Relaxed structures: Cmcm Hf3AlN(001) on P4mm BaTiO3(110)

5 cells of Hf3AlN(001) on 4 of BaTiO3(110), with [510] along [1-12]; the film is strained by −0.7% and −2.0% in the plane and +1.6% along its normal. The learned potential PET-MAD placed the film on the substrate, for up to three pairs of terminations. DFT then relaxed up to 6 Å on each side of the interface, with the rest of the substrate held and the rest of the film rigid, and the same atoms of each slab alone.

The interface (15 Al, 28 Ba, 45 Hf, 15 N, 84 O and 28 Ti atoms), relaxed in r2SCAN+rVV10:
215
Lattice="8.0758 5.6231 0 -8.0758 5.6231 0 0 0 46.08" pbc="T T F"
O 1.973 1.396 6.872
O -2.065 7.019 6.872
O 1.973 7.019 6.872
O 6.011 7.019 6.872
Ba -4.04 5.618 7.893
Ba -0.002 5.618 7.893
Ba 4.036 5.618 7.893
Ba -0.002 11.241 7.893
Ti -1.979 2.592 8.136
Ti 2.059 2.592 8.136
O -4.111 2.929 8.055
O -0.073 2.929 8.055
O 3.964 2.929 8.055
Ti -1.979 8.215 8.136
Ti 2.059 8.215 8.136
O -0.074 8.552 8.055
O -6.12 4.353 9.379
O -2.082 4.353 9.379
O 1.956 4.353 9.379
O 5.994 4.353 9.379
O -2.053 1.456 9.543
O 1.985 1.456 9.543
O -2.053 7.079 9.543
O 1.985 7.079 9.543
Ti -5.972 5.542 10.849
Ti -1.935 5.542 10.849
Ti 2.103 5.542 10.849
Ti 6.141 5.542 10.849
O -4.129 5.612 10.846
O -0.091 5.612 10.846
O 3.947 5.612 10.846
O 7.985 5.612 10.846
Ba 0.016 2.79 10.892
Ba -4.022 8.413 10.892
Ba 0.016 8.413 10.892
Ba 4.054 8.413 10.892
O 1.974 1.406 12.274
O -2.063 4.217 12.274
O 1.974 4.217 12.274
O 6.012 4.217 12.274
O -2.064 7.029 12.274
O 1.974 7.029 12.274
O 6.012 7.029 12.274
O 1.974 9.841 12.274
Ti -1.951 2.812 13.68
O -0.085 2.812 13.68
Ti 2.087 2.812 13.68
O 3.953 2.812 13.68
Ba -8.063 5.623 13.68
Ba -4.025 5.623 13.68
Ba 0.013 5.623 13.68
Ba 4.051 5.623 13.68
Ti -1.951 8.435 13.68
O -0.085 8.435 13.68
Ti 2.087 8.435 13.68
O 3.953 8.435 13.68
O 1.974 1.406 15.086
O -2.063 4.217 15.086
O 1.974 4.217 15.086
O 6.012 4.217 15.086
O -2.064 7.029 15.086
O 1.974 7.029 15.086
O 6.012 7.029 15.086
O 1.974 9.841 15.086
Ba -4.025 2.812 16.492
Ba 0.013 2.812 16.492
Ti -5.989 5.623 16.492
O -4.123 5.623 16.492
Ti -1.951 5.623 16.492
O -0.085 5.623 16.492
Ti 2.087 5.623 16.492
O 3.953 5.623 16.492
Ti 6.125 5.623 16.492
O 7.991 5.623 16.492
Ba -4.025 8.435 16.492
Ba 0.013 8.435 16.492
O 1.974 1.406 17.898
O -2.063 4.217 17.898
O 1.974 4.217 17.898
O 6.012 4.217 17.898
O -2.064 7.029 17.898
O 1.974 7.029 17.898
O 6.012 7.029 17.898
O 1.974 9.841 17.898
Ti -1.951 2.812 19.303
O -0.085 2.812 19.303
Ti 2.087 2.812 19.303
O 3.953 2.812 19.303
Ba -8.063 5.623 19.303
Ba -4.025 5.623 19.303
Ba 0.013 5.623 19.303
Ba 4.051 5.623 19.303
Ti -1.951 8.435 19.303
O -0.085 8.435 19.303
Ti 2.087 8.435 19.303
O 3.953 8.435 19.303
O 1.984 1.421 20.784
O -2.037 4.237 20.788
O 1.995 4.217 20.781
O 6.029 4.209 20.794
O 2.018 7.021 20.773
O 6.026 7.019 20.777
O -2.033 7.058 20.806
O 1.997 9.847 20.776
Ba -4.035 2.825 22.021
Ba -0.042 2.819 22.01
Ba 0.032 8.439 22.026
Ti -6.069 5.615 22.095
Ti -2.05 5.628 22.113
Ti 2.013 5.606 22.073
Ti 6.041 5.607 22.075
Ba -4.032 8.433 22.103
O 4.028 5.573 22.238
O 8.023 5.616 22.216
O -4.05 5.695 22.204
O 0.007 5.663 22.222
O -5.938 4.238 23.631
O -2.092 4.252 23.64
O 1.865 1.369 23.675
O 1.915 4.17 23.666
O 2.121 7.027 23.662
O 5.963 7.045 23.654
O -2.026 6.992 23.823
O -1.962 9.779 23.765
Ti -2.142 2.815 24.812
Ti 1.648 2.751 24.837
Ti 2.227 8.421 24.811
Ba 0.093 5.634 24.919
Ti -1.472 8.389 24.899
Ba 4.054 5.39 25.039
Ba 7.944 5.676 24.977
Ba -4.102 5.825 24.981
O -0.288 3.075 25.256
O -3.991 3.162 25.301
O 0.412 8.744 25.289
O 3.255 2.871 25.65
O -2.213 1.569 26.571
O 2.385 7.185 26.582
O 1.119 1.587 26.72
O -0.896 7.209 26.763
Hf -3.936 2.868 27.484
Hf -0.601 2.891 27.511
Hf 0.826 8.519 27.528
Hf 2.607 2.906 27.656
Hf -2.321 8.571 27.657
N -5.538 4.327 27.788
N -2.304 4.321 27.767
N 0.952 4.394 27.804
N 4.168 4.434 27.892
N -0.695 10.043 27.853
Hf -7.056 5.819 28.333
Hf -0.766 5.806 28.346
Hf 2.511 5.864 28.303
Hf 5.795 5.878 28.288
Hf -3.907 5.711 28.498
Al -0.644 1.598 30.13
Al 0.89 7.223 30.134
Al 4.156 7.212 30.132
Hf -5.527 3.875 30.17
Hf -2.3 3.866 30.165
Hf 0.931 3.928 30.171
Hf 4.16 3.967 30.203
Al -5.5 7.243 30.192
Al -2.313 7.245 30.184
Hf -0.681 9.561 30.181
Hf -7.138 5.863 32.04
Hf -3.91 5.86 32.045
Hf -0.688 5.861 32.041
Hf 2.54 5.879 32.033
Hf 5.782 5.878 32.028
N -5.528 4.404 32.395
N -2.298 4.404 32.395
N 0.932 4.404 32.395
N 4.163 4.404 32.395
N -0.683 10.027 32.395
Hf -3.915 2.945 32.727
Hf -0.684 2.945 32.727
Hf 2.546 2.945 32.727
Hf -2.3 8.568 32.727
Hf 0.931 8.568 32.727
Al 0.937 1.558 34.619
Hf -5.527 4.832 34.629
Hf -2.297 4.832 34.629
Hf 0.933 4.832 34.629
Hf 4.164 4.832 34.629
Al -3.908 7.181 34.619
Al -0.678 7.181 34.619
Al 2.552 7.181 34.619
Al 5.783 7.181 34.619
Hf -0.682 10.455 34.629
Hf -3.913 2.933 36.516
Hf -0.682 2.933 36.516
Hf 2.548 2.933 36.516
Hf -2.297 8.557 36.516
Hf 0.933 8.556 36.516
N -5.528 4.391 36.828
N -2.298 4.391 36.828
N 0.932 4.391 36.828
N 4.163 4.391 36.828
N -0.683 10.014 36.828
Hf -7.144 5.865 37.218
Hf -3.914 5.865 37.218
Hf -0.683 5.865 37.218
Hf 2.547 5.865 37.218
Hf 5.777 5.865 37.218
Hf -5.533 3.927 38.984
Hf -2.302 3.927 38.984
Hf 0.928 3.927 38.984
Hf 4.158 3.927 38.984
Hf -0.687 9.55 38.984
Al -0.687 1.538 39.233
Al -5.532 7.161 39.233
Al -2.302 7.161 39.233
Al 0.929 7.161 39.233
Al 4.159 7.161 39.233

The strained slab of Cmcm Hf3AlN(001) alone (15 Al, 45 Hf and 15 N atoms), relaxed in r2SCAN+rVV10:
75
Lattice="8.0758 5.6231 0 -8.0758 5.6231 0 0 0 25.6" pbc="T T F"
Hf -3.905 2.891 7
Hf -0.675 2.891 7
Hf 2.556 2.891 7
Hf -2.29 8.514 7
Hf 0.94 8.514 7
N -5.52 4.329 7.172
N -2.29 4.329 7.172
N 0.94 4.329 7.172
N 4.171 4.329 7.172
N -0.675 9.953 7.172
Hf -7.135 5.81 7.629
Hf -3.905 5.809 7.629
Hf -0.675 5.809 7.629
Hf 2.555 5.809 7.629
Hf 5.786 5.809 7.629
Al -0.675 1.584 9.507
Hf -5.52 3.933 9.519
Hf -2.29 3.933 9.519
Hf 0.94 3.933 9.519
Hf 4.171 3.933 9.519
Al -5.52 7.207 9.507
Al -2.29 7.207 9.507
Al 0.94 7.207 9.507
Al 4.171 7.207 9.507
Hf -0.675 9.556 9.519
Hf -7.135 5.864 11.404
Hf -3.905 5.864 11.404
Hf -0.674 5.863 11.404
Hf 2.556 5.864 11.404
Hf 5.786 5.863 11.404
N -5.52 4.399 11.751
N -2.29 4.399 11.751
N 0.941 4.399 11.751
N 4.171 4.399 11.751
N -0.675 10.022 11.751
Hf -3.906 2.94 12.082
Hf -0.676 2.94 12.082
Hf 2.554 2.94 12.082
Hf -2.291 8.563 12.082
Hf 0.939 8.563 12.082
Al 0.945 1.553 13.975
Hf -5.519 4.827 13.985
Hf -2.289 4.827 13.985
Hf 0.942 4.827 13.985
Hf 4.172 4.827 13.985
Al -3.9 7.176 13.975
Al -0.67 7.176 13.975
Al 2.561 7.176 13.975
Al 5.791 7.176 13.975
Hf -0.674 10.45 13.985
Hf -3.904 2.928 15.872
Hf -0.674 2.928 15.872
Hf 2.557 2.928 15.872
Hf -2.289 8.552 15.872
Hf 0.941 8.552 15.872
N -5.52 4.386 16.184
N -2.29 4.386 16.184
N 0.941 4.386 16.184
N 4.171 4.386 16.184
N -0.675 10.01 16.184
Hf -7.136 5.86 16.574
Hf -3.905 5.86 16.574
Hf -0.675 5.86 16.574
Hf 2.555 5.86 16.574
Hf 5.786 5.86 16.574
Hf -5.524 3.922 18.34
Hf -2.294 3.922 18.34
Hf 0.936 3.922 18.34
Hf 4.167 3.922 18.34
Hf -0.679 9.545 18.34
Al -0.678 1.533 18.589
Al -5.524 7.156 18.589
Al -2.293 7.156 18.589
Al 0.937 7.156 18.589
Al 4.167 7.156 18.589

The interface (15 Al, 28 Ba, 45 Hf, 15 N, 84 O and 28 Ti atoms), relaxed in r2SCAN+rVV10:
215
Lattice="8.0758 5.6231 0 -8.0758 5.6231 0 0 0 46.08" pbc="T T F"
O 1.973 1.396 6.698
O -2.065 7.019 6.698
O 1.973 7.019 6.698
O 6.011 7.019 6.698
Ba -4.04 5.618 7.719
Ba -0.002 5.618 7.719
Ba 4.036 5.618 7.719
Ba -0.002 11.241 7.719
O -4.111 2.929 7.88
O -0.073 2.929 7.88
O 3.964 2.929 7.88
O -0.074 8.552 7.88
Ti -1.979 2.592 7.961
Ti 2.059 2.592 7.961
Ti -1.979 8.215 7.961
Ti 2.059 8.215 7.961
O -6.12 4.353 9.204
O -2.082 4.353 9.204
O 1.956 4.353 9.204
O 5.994 4.353 9.204
O -2.053 1.456 9.368
O 1.985 1.456 9.368
O -2.053 7.079 9.368
O 1.985 7.079 9.368
Ba 0.016 2.79 10.718
Ti -5.972 5.542 10.674
Ti -1.935 5.542 10.674
Ti 2.103 5.542 10.674
Ti 6.141 5.542 10.674
O -4.129 5.612 10.672
O -0.091 5.612 10.672
O 3.947 5.612 10.672
O 7.985 5.612 10.672
Ba -4.022 8.413 10.718
Ba 0.016 8.413 10.718
Ba 4.054 8.413 10.718
O 1.974 1.406 12.1
O -2.063 4.217 12.1
O 1.974 4.217 12.1
O 6.012 4.217 12.1
O -2.064 7.029 12.1
O 1.974 7.029 12.1
O 6.012 7.029 12.1
O 1.974 9.841 12.1
Ti -1.951 2.812 13.506
O -0.085 2.812 13.506
Ti 2.087 2.812 13.506
O 3.953 2.812 13.506
Ba -8.063 5.623 13.506
Ba -4.025 5.623 13.506
Ba 0.013 5.623 13.506
Ba 4.051 5.623 13.506
Ti -1.951 8.435 13.506
O -0.085 8.435 13.506
Ti 2.087 8.435 13.506
O 3.953 8.435 13.506
O 1.974 1.406 14.912
O -2.063 4.217 14.912
O 1.974 4.217 14.912
O 6.012 4.217 14.912
O -2.064 7.029 14.912
O 1.974 7.029 14.912
O 6.012 7.029 14.912
O 1.974 9.841 14.912
Ba -4.025 2.812 16.317
Ba 0.013 2.812 16.317
Ti -5.989 5.623 16.317
O -4.123 5.623 16.317
Ti -1.951 5.623 16.317
O -0.085 5.623 16.317
Ti 2.087 5.623 16.317
O 3.953 5.623 16.317
Ti 6.125 5.623 16.317
O 7.991 5.623 16.317
Ba -4.025 8.435 16.317
Ba 0.013 8.435 16.317
O 1.974 1.406 17.723
O -2.063 4.217 17.723
O 1.974 4.217 17.723
O 6.012 4.217 17.723
O -2.064 7.029 17.723
O 1.974 7.029 17.723
O 6.012 7.029 17.723
O 1.974 9.841 17.723
Ti -1.951 2.812 19.129
O -0.085 2.812 19.129
Ti 2.087 2.812 19.129
O 3.953 2.812 19.129
Ba -8.063 5.623 19.129
Ba -4.025 5.623 19.129
Ba 0.013 5.623 19.129
Ba 4.051 5.623 19.129
Ti -1.951 8.435 19.129
O -0.085 8.435 19.129
Ti 2.087 8.435 19.129
O 3.953 8.435 19.129
O 1.985 1.385 20.578
O -2.049 4.215 20.606
O 1.999 4.212 20.605
O 6.024 4.205 20.605
O -2.064 7.026 20.604
O 1.988 7.016 20.576
O 6.025 7.007 20.565
O 1.981 9.823 20.614
Ba -4.033 2.821 21.881
Ba 0.02 2.823 21.893
Ba 4.046 2.818 21.927
Ti -6.059 5.626 21.912
Ti -1.987 5.611 21.924
Ti 2.056 5.62 21.912
Ti 6.093 5.629 21.897
Ba -0.014 8.449 21.936
O -4.117 5.608 22.035
O -0.06 5.629 22
O 3.989 5.625 22.017
O 8.016 5.621 21.989
O -2.035 1.459 23.319
O 1.987 1.458 23.358
O 1.92 7.113 23.377
O -2.056 4.336 23.498
O 1.992 4.317 23.504
O -2.029 7.065 23.48
O 6.074 4.237 23.574
O 1.84 9.914 23.593
Ti -1.911 2.769 24.581
Ti 2.031 2.754 24.645
O -4.078 2.902 24.609
O -0.055 2.878 24.661
Ti 2.208 8.385 24.668
O 3.943 2.845 24.806
Ba 0.047 5.648 24.774
Ba 4.069 5.637 24.812
Ba -4.092 5.65 24.785
Ti -2.114 8.371 24.767
Ba 8.009 5.624 24.886
O -0.299 8.33 25.424
O -2.114 1.558 26.044
O 1.842 1.548 26.123
O 2.166 7.127 26.106
O -2.378 7.255 26.408
Hf -0.61 8.021 27.55
Hf -2.134 2.201 27.899
Hf 1.187 2.217 27.878
Al 2.659 4.623 27.897
Al 5.88 4.695 27.874
Hf 2.693 7.811 27.88
Hf -3.693 7.914 27.858
Al 1.275 10.251 27.908
Al -3.745 4.562 27.992
Al -0.551 4.577 27.953
Hf -0.488 0.361 29.781
Hf -5.325 6.008 29.849
Hf -2.112 5.997 29.846
Hf 1.063 6.007 29.797
Hf 4.32 5.988 29.825
N -3.721 7.477 30.129
N -0.519 7.468 30.127
N -2.118 1.809 30.187
N 1.107 1.828 30.172
N 2.71 7.445 30.168
Hf -2.103 8.908 30.408
Hf 1.09 8.888 30.43
Hf -3.738 3.257 30.513
Hf -0.512 3.268 30.493
Hf 2.722 3.277 30.467
Hf 1.11 1.377 32.394
Al -5.36 4.665 32.382
Al -2.122 4.679 32.388
Al 1.101 4.673 32.375
Al 4.344 4.652 32.371
Hf -3.736 7.025 32.389
Hf -0.508 7.022 32.397
Hf 2.715 6.993 32.391
Hf 5.956 6.979 32.397
Al -0.503 10.279 32.358
Hf -3.739 3.305 34.288
Hf -0.509 3.305 34.288
Hf 2.721 3.305 34.288
Hf -2.124 8.928 34.288
Hf 1.106 8.928 34.288
N -2.122 1.845 34.623
N 1.108 1.845 34.623
N -3.737 7.468 34.623
N -0.507 7.468 34.623
N 2.723 7.468 34.623
Hf -0.506 0.383 34.947
Hf -5.352 6.006 34.947
Hf -2.121 6.006 34.947
Hf 1.109 6.006 34.947
Hf 4.339 6.006 34.947
Hf -2.123 2.269 36.857
Hf 1.108 2.269 36.857
Al -3.733 4.647 36.864
Al -0.503 4.647 36.864
Al 2.727 4.647 36.864
Al 5.958 4.647 36.864
Hf -3.738 7.892 36.857
Hf -0.507 7.892 36.857
Hf 2.723 7.892 36.857
Al 1.112 10.27 36.864
Hf -0.509 0.408 38.773
Hf -5.354 6.031 38.773
Hf -2.124 6.031 38.773
Hf 1.106 6.031 38.773
Hf 4.337 6.031 38.773
N -2.127 1.897 39.211
N 1.103 1.897 39.211
N -3.742 7.52 39.211
N -0.512 7.52 39.211
N 2.718 7.52 39.211
Hf -3.742 3.324 39.35
Hf -0.512 3.324 39.35
Hf 2.718 3.324 39.35
Hf -2.127 8.947 39.35
Hf 1.103 8.947 39.35

The strained slab of Cmcm Hf3AlN(001) alone (15 Al, 45 Hf and 15 N atoms), relaxed in r2SCAN+rVV10:
75
Lattice="8.0758 5.6231 0 -8.0758 5.6231 0 0 0 25.6" pbc="T T F"
Al -3.726 4.511 7.036
Al -0.496 4.511 7.036
Al 2.734 4.511 7.036
Al 5.965 4.511 7.036
Al 1.119 10.134 7.036
Hf -2.111 2.135 7.273
Hf 1.119 2.135 7.273
Hf -3.726 7.758 7.273
Hf -0.496 7.758 7.273
Hf 2.734 7.758 7.273
Hf -5.341 5.847 9.027
Hf -2.111 5.847 9.027
Hf 1.119 5.847 9.027
Hf 4.349 5.847 9.027
Hf 7.58 5.847 9.027
N -2.111 1.715 9.411
N 1.119 1.715 9.411
N -3.726 7.338 9.411
N -0.496 7.338 9.411
N 2.734 7.338 9.411
Hf -3.726 3.174 9.752
Hf -0.496 3.174 9.752
Hf 2.734 3.174 9.752
Hf -2.111 8.797 9.752
Hf 1.119 8.797 9.752
Hf 1.119 1.274 11.622
Al -5.342 4.563 11.628
Al -2.111 4.563 11.628
Al 1.119 4.563 11.628
Al 4.349 4.563 11.628
Hf -3.726 6.897 11.622
Hf -0.496 6.897 11.622
Hf 2.734 6.897 11.622
Hf 5.965 6.897 11.622
Al -0.496 10.186 11.628
Hf -3.727 3.178 13.525
Hf -0.497 3.178 13.525
Hf 2.733 3.178 13.525
Hf -2.112 8.801 13.525
Hf 1.118 8.801 13.525
N -2.11 1.718 13.859
N 1.12 1.718 13.859
N -3.725 7.341 13.859
N -0.495 7.341 13.859
N 2.735 7.341 13.859
Hf -5.34 5.879 14.184
Hf -2.11 5.879 14.184
Hf 1.121 5.879 14.184
Hf 4.351 5.879 14.184
Hf 7.582 5.879 14.184
Hf -2.111 2.142 16.094
Hf 1.12 2.142 16.094
Al -3.721 4.52 16.101
Al -0.491 4.52 16.101
Al 2.739 4.52 16.101
Al 5.97 4.52 16.101
Hf -3.726 7.765 16.094
Hf -0.496 7.765 16.094
Hf 2.735 7.765 16.094
Al 1.124 10.143 16.101
Hf -5.342 5.904 18.01
Hf -2.112 5.904 18.01
Hf 1.118 5.904 18.01
Hf 4.349 5.904 18.01
Hf 7.579 5.904 18.01
N -2.115 1.77 18.448
N 1.115 1.77 18.448
N -3.73 7.393 18.448
N -0.5 7.393 18.448
N 2.73 7.393 18.448
Hf -3.73 3.197 18.586
Hf -0.5 3.197 18.586
Hf 2.73 3.197 18.586
Hf -2.115 8.82 18.586
Hf 1.115 8.82 18.586
